Relaxed structures: amorphous Fe78Co12Zr10

A learned potential made each cell by melting and quenching, and DFT then relaxed it at 0 K.

A cell of the glass, with its volume free (12 Co, 78 Fe and 10 Zr atoms), relaxed in r2SCAN:
100
Lattice="10.8992 0 0 0 10.8992 0 0 0 10.8992" pbc="T T T"
Fe 6.253 2.444 0.184
Fe 10.764 6.431 0.351
Fe 2.163 7.547 0.486
Fe 8.898 8.111 0.513
Fe 9.549 10.598 0.924
Fe 1.085 10.191 0.96
Fe 3.828 5.699 1.099
Co 3.401 9.731 1.084
Fe 6.627 7.327 1.194
Fe 7.129 0.415 1.372
Fe 8.757 2.259 1.39
Fe 9.962 4.379 1.417
Co 7.438 4.376 1.529
Co 4.622 1.087 1.682
Fe 2.839 3.009 1.741
Fe 5.06 3.749 1.829
Fe 5.533 9.425 1.844
Fe 0.366 1.712 1.99
Fe 10.654 8.075 2.086
Co 8.441 6.59 2.519
Co 4.16 7.48 2.536
Zr 1.44 5.795 2.585
Fe 8.122 9.306 2.567
Fe 6.725 2.316 2.689
Fe 2.456 0.566 2.789
Fe 2.048 8.74 2.75
Fe 6.081 5.794 2.907
Fe 10.864 10.158 3.148
Fe 8.874 0.822 3.362
Fe 3.715 4.876 3.513
Fe 6.302 10.884 3.545
Fe 8.316 3.888 3.719
Fe 10.642 3.404 3.78
Fe 4.494 2.068 3.858
Fe 2.083 3.036 3.924
Fe 6.393 8.148 3.857
Fe 4.033 9.863 3.855
Fe 10.022 5.827 4.03
Fe 0.549 1.127 4.436
Fe 5.808 4.043 4.504
Fe 0.507 7.823 4.516
Fe 8.866 8.019 4.545
Co 2.834 7.356 4.593
Co 6.973 1.751 4.869
Co 1.885 9.922 4.881
Fe 4.917 6.45 5.047
Fe 7.563 5.9 5.052
Fe 1.353 5.401 5.283
Fe 2.924 1.239 5.375
Fe 10.248 9.83 5.511
Fe 7.713 10.186 5.478
Fe 9.385 1.681 5.556
Co 5.253 0.043 5.661
Fe 3.413 4.004 5.814
Co 9.895 4.436 5.912
Fe 0.98 2.936 6.083
Fe 7.63 3.536 6.163
Fe 4.18 8.664 6.218
Fe 6.53 7.762 6.272
Fe 5.175 2.46 6.452
Fe 10.498 6.75 6.611
Fe 1.707 8.368 6.605
Fe 5.699 5.021 6.792
Fe 3.125 6.418 7.019
Co 7.185 1.258 7.116
Fe 8.656 8.376 7.096
Zr 0.972 0.412 7.176
Fe 3.674 10.813 7.329
Fe 9.096 10.859 7.454
Fe 2.994 2.238 7.665
Fe 1.457 4.717 7.709
Zr 8.052 5.594 7.877
Zr 9.59 2.735 7.963
Fe 10.852 9.026 8.013
Fe 5.14 7.073 8.132
Zr 6.2 9.752 8.119
Fe 3.967 4.271 8.254
Fe 6.57 3.234 8.472
Fe 5.07 1.448 8.767
Fe 1.06 2.56 8.827
Fe 1.117 6.859 8.879
Fe 9.634 7.207 9.121
Zr 2.826 9.051 9.098
Fe 10.335 4.925 9.33
Fe 8.922 9.468 9.389
Fe 7.188 7.573 9.497
Fe 10.805 0.188 9.647
Fe 3.359 6.269 9.557
Zr 7.915 0.967 9.782
Fe 8.31 3.637 10.232
Zr 5.844 5.232 10.238
Fe 4.086 3.228 10.44
Co 0.169 8.691 10.415
Zr 2.509 1.148 10.514
Zr 1.68 4.43 10.588
Fe 4.842 8.056 10.628
Fe 5.113 10.786 10.573
Fe 10.497 2.405 10.672
Fe 8.451 5.882 10.844
Fe 7.077 9.462 10.89

A cell of the glass, with its volume free (12 Co, 78 Fe and 10 Zr atoms), relaxed in r2SCAN:
100
Lattice="10.9008 0 0 0 10.9008 0 0 0 10.9008" pbc="T T T"
Fe 10.792 4.402 0.025
Fe 5.494 2.622 0.138
Fe 2.479 3.114 0.162
Fe 3.701 9.153 0.447
Co 3.757 6.294 0.5
Fe 1.693 7.859 0.491
Fe 6.054 5.323 0.566
Fe 9.383 8.257 0.922
Fe 1.609 10.553 0.899
Zr 9.69 0.326 1.1
Co 0.439 2.335 1.052
Co 8.759 5.725 1.147
Zr 8.165 3.175 1.196
Fe 6.73 0.645 1.365
Fe 1.723 5.053 1.396
Zr 3.819 1.017 1.581
Fe 7.178 7.474 1.624
Fe 5.6 9.454 1.806
Fe 0.045 6.573 2.003
Fe 4.838 7.194 2.338
Zr 4.091 4.344 2.413
Fe 10.295 4.333 2.5
Fe 7.924 9.654 2.519
Fe 0.317 8.982 2.557
Fe 2.382 7.158 2.674
Fe 2.961 9.557 2.741
Fe 5.984 2.416 2.826
Co 1.851 2.764 2.904
Fe 6.815 5.341 2.896
Fe 1.314 0.468 3.259
Fe 7.968 1.11 3.408
Fe 10.287 2.085 3.388
Fe 1.358 4.841 3.75
Zr 8.926 7.212 3.679
Fe 5.565 10.813 3.715
Fe 9.869 10.521 3.92
Fe 3.814 1.994 4.125
Fe 7.927 3.455 4.092
Fe 6.445 8.039 4.051
Co 0.351 6.843 4.449
Fe 5.1 6.01 4.512
Fe 4.303 8.796 4.527
Fe 5.587 3.759 4.737
Fe 1.548 9.11 4.758
Fe 9.959 4.306 4.899
Fe 7.723 9.987 4.922
Zr 2.868 6.731 5.228
Fe 3.136 4.046 5.262
Fe 7.256 5.738 5.33
Fe 3.325 0.004 5.353
Fe 1.132 2.545 5.454
Fe 0.489 0.244 5.605
Fe 9.268 1.866 5.567
Fe 10.109 8.745 5.657
Zr 6.345 1.419 5.811
Fe 0.998 5.018 6.179
Fe 7.73 8.015 6.251
Co 5.672 9.601 6.261
Fe 9.541 6.184 6.427
Fe 3.756 2.196 6.608
Fe 7.775 3.827 6.643
Co 0.821 7.489 6.738
Fe 5.24 7.328 6.771
Fe 9.066 10.606 6.814
Fe 2.975 8.96 7.041
Zr 5.095 4.526 7.174
Fe 10.103 3.657 7.263
Fe 2.092 0.712 7.481
Co 10.692 1.427 7.64
Co 4.424 0.229 7.718
Fe 2.762 6.036 7.73
Fe 7.433 6.019 7.765
Fe 0.464 9.904 7.833
Fe 8.243 1.902 7.914
Fe 6.96 10.625 8.177
Zr 1.819 3.363 8.295
Fe 0.26 5.704 8.358
Fe 5.704 2.068 8.528
Zr 9.424 8.11 8.482
Fe 6.805 8.221 8.535
Co 4.832 9.196 8.77
Fe 1.286 7.83 8.936
Fe 9.101 4.907 9.148
Fe 5.446 6.139 9.182
Fe 9.375 10.881 9.225
Fe 6.951 3.968 9.43
Fe 3.511 7.52 9.394
Fe 2.517 9.988 9.428
Fe 3.493 1.489 9.554
Fe 9.798 2.441 9.747
Fe 0.893 0.946 9.827
Co 4.205 4.241 9.922
Fe 2.049 5.567 9.976
Fe 7.517 1.327 10.123
Fe 7.787 6.714 10.217
Fe 5.386 10.856 10.318
Fe 0.089 9.42 10.373
Co 10.581 6.69 10.504
Fe 7.572 9.572 10.724
Fe 5.652 7.899 10.798

A cell of the glass, with its volume free (12 Co, 78 Fe and 10 Zr atoms), relaxed in r2SCAN:
100
Lattice="10.8933 0 0 0 10.8933 0 0 0 10.8933" pbc="T T T"
Fe 10.559 1.567 0.033
Fe 2.341 1.387 0.084
Fe 9.784 10.012 0.077
Fe 4.76 0.842 0.201
Fe 9.221 7.381 0.19
Fe 6.565 3.449 0.419
Fe 4.8 7.776 0.423
Fe 7.859 0.896 0.654
Co 1.082 3.538 0.798
Co 9.282 3.264 1.024
Fe 1.042 10.545 1.037
Zr 2.588 6.244 1.188
Zr 3.767 3.31 1.253
Fe 5.382 5.593 1.632
Co 7.815 5.238 1.726
Fe 6.963 7.533 1.743
Fe 5.513 9.859 1.667
Zr 10.485 5.581 1.832
Fe 10.635 8.547 1.907
Co 8.397 9.402 1.91
Fe 2.692 8.813 2.016
Fe 3.348 0.317 2.173
Fe 9.791 0.575 2.324
Co 5.533 1.501 2.332
Fe 1.371 1.7 2.51
Fe 7.766 2.527 2.584
Co 4.564 7.667 3.023
Fe 7.282 0.189 3.103
Fe 1.72 4.158 3.111
Co 5.912 3.733 3.193
Co 10.404 2.936 3.262
Fe 0.973 10.028 3.33
Fe 3.98 5.054 3.466
Fe 8.929 7.24 3.492
Fe 6.815 8.859 3.671
Fe 3.705 2.455 3.757
Fe 8.654 4.409 3.768
Co 2.178 6.473 3.787
Fe 0.39 7.8 4.132
Zr 6.498 6.133 4.153
Fe 4.802 10.624 4.2
Fe 9.381 9.715 4.255
Co 2.395 0.391 4.523
Fe 0.024 0.853 4.623
Fe 8.614 1.461 4.616
Fe 2.866 8.687 4.581
Fe 6.124 1.792 4.83
Fe 1.496 2.684 5.054
Zr 10.776 5.198 5.062
Fe 4.032 6.6 5.401
Fe 2.615 4.656 5.504
Fe 5.406 8.63 5.504
Fe 4.962 4.152 5.623
Fe 7.295 10.497 5.579
Fe 7.391 3.693 5.684
Fe 7.87 8.13 5.752
Fe 3.779 1.555 5.907
Fe 0.79 9.632 5.894
Fe 10.068 2.682 5.972
Fe 10.108 7.754 6.115
Fe 8.412 5.841 6.201
Fe 3.15 10.125 6.475
Fe 9.678 0.02 6.628
Fe 6.095 6.543 6.755
Fe 1.338 1.081 6.925
Fe 5.351 10.871 6.853
Zr 1.664 6.961 6.994
Fe 7.916 1.771 7.131
Fe 5.416 2.487 7.247
Fe 3.068 3.21 7.424
Fe 0.799 3.973 7.396
Fe 4.117 8.077 7.362
Fe 9.111 3.998 7.74
Fe 6.766 9.063 7.697
Fe 3.998 5.47 7.764
Fe 10.183 6.028 8.043
Fe 10.305 1.885 8.273
Fe 2.11 9.312 8.44
Zr 6.577 4.439 8.498
Co 8.004 6.875 8.47
Zr 9.952 8.768 8.502
Fe 3.394 0.774 8.567
Fe 5.567 7.202 8.993
Fe 8.831 0.25 9.117
Fe 4.735 9.575 9.105
Zr 6.3 1.061 9.187
Co 1.583 2.465 9.197
Fe 0.79 0.052 9.406
Fe 4.258 2.955 9.518
Fe 2.302 4.727 9.522
Fe 3.071 7.275 9.524
Fe 8.46 2.631 9.747
Fe 10.69 3.904 9.765
Fe 0.439 6.218 10.131
Fe 8.795 5.101 10.224
Fe 4.575 5.315 10.265
Zr 7.194 9.123 10.382
Fe 0.971 8.501 10.553
Fe 6.831 6.222 10.674
Fe 3.074 9.895 10.721

A cell of the glass, with its volume free (12 Co, 78 Fe and 10 Zr atoms), relaxed in r2SCAN:
100
Lattice="10.9012 0 0 0 10.9012 0 0 0 10.9012" pbc="T T T"
Fe 7.54 4.126 0.137
Fe 4.564 0.427 0.174
Fe 9.915 5.357 0.188
Fe 0.383 10.34 0.155
Fe 3.015 2.424 0.482
Fe 6.958 1.638 0.643
Fe 9.579 2.931 0.616
Fe 3.581 7.257 0.729
Fe 8.093 6.779 0.845
Co 0.805 1.726 0.92
Fe 5.281 3.427 1.171
Fe 2.466 0.094 1.404
Co 0.786 4.312 1.391
Fe 9.411 0.696 1.51
Zr 6.973 9.947 1.477
Fe 5.863 7.497 1.641
Fe 4.194 9.397 1.667
Fe 1.559 8.531 1.806
Fe 9.672 9.115 1.753
Co 4.437 5.504 2.105
Fe 10.661 6.781 2.14
Fe 6.839 5.228 2.214
Co 2.16 6.025 2.164
Fe 2.808 3.536 2.645
Fe 9.265 4.803 2.567
Fe 0.447 10.649 2.709
Zr 4.69 1.183 2.754
Fe 10.793 2.643 2.85
Zr 7.805 2.471 2.999
Fe 8.096 7.442 3.141
Fe 3.712 7.584 3.228
Co 2.035 1.257 3.625
Fe 5.261 3.934 3.632
Fe 0.731 4.817 3.674
Fe 2.763 9.767 3.686
Fe 5.777 9.042 3.752
Fe 8.442 9.939 3.811
Fe 10.561 8.705 4.04
Fe 5.706 6.508 4.072
Fe 1.488 7.142 4.248
Fe 6.518 0.376 4.334
Fe 10.037 0.933 4.278
Fe 3.168 5.295 4.492
Fe 9.935 6.253 4.566
Fe 3.635 2.682 4.95
Zr 7.539 4.981 4.954
Fe 1.147 2.804 5.12
Fe 9.781 3.559 5.059
Fe 6.103 2.514 5.446
Fe 1.082 10.656 5.37
Fe 8.301 7.741 5.507
Fe 4.6 7.979 5.594
Co 8.198 1.099 5.68
Fe 2.417 8.666 5.902
Zr 4.231 10.89 5.874
Fe 4.983 4.759 6.038
Co 0.825 5.335 5.969
Fe 6.977 9.663 5.982
Fe 9.541 9.931 6.002
Fe 10.566 1.237 6.614
Fe 2.678 4.058 6.668
Zr 0.071 7.755 6.66
Co 3.238 6.546 6.859
Fe 9.059 5.6 7.037
Fe 2.115 1.578 7.063
Fe 8.778 2.71 7.203
Fe 4.466 2.538 7.309
Fe 6.434 1.153 7.491
Fe 0.299 3.608 7.49
Zr 6.121 6.981 7.639
Co 1.875 10.279 7.824
Fe 8.574 8.321 7.875
Fe 3.869 8.871 7.921
Fe 8.458 0.001 7.961
Co 6.092 9.578 8.034
Zr 6.772 4.018 8.096
Co 10.571 9.885 8.316
Fe 4.334 4.778 8.511
Fe 1.976 5.398 8.518
Fe 4.237 0.368 8.648
Fe 10.642 5.945 8.743
Fe 1.618 8.006 8.69
Fe 2.66 2.977 8.947
Zr 10.647 1.521 9.237
Fe 9.303 4.002 9.162
Fe 3.674 6.937 9.329
Co 8.181 6.159 9.404
Fe 7.966 1.998 9.487
Fe 6.54 0.043 9.785
Fe 2.229 0.715 9.79
Fe 5.184 2.508 9.792
Fe 7.36 8.388 10.008
Fe 0.781 3.926 10.062
Fe 5.066 8.852 10.22
Zr 10.187 8.03 10.279
Fe 8.85 10.506 10.341
Fe 2.666 9.255 10.414
Fe 5.756 5.877 10.501
Fe 1.365 6.405 10.784
Fe 3.286 4.778 10.861
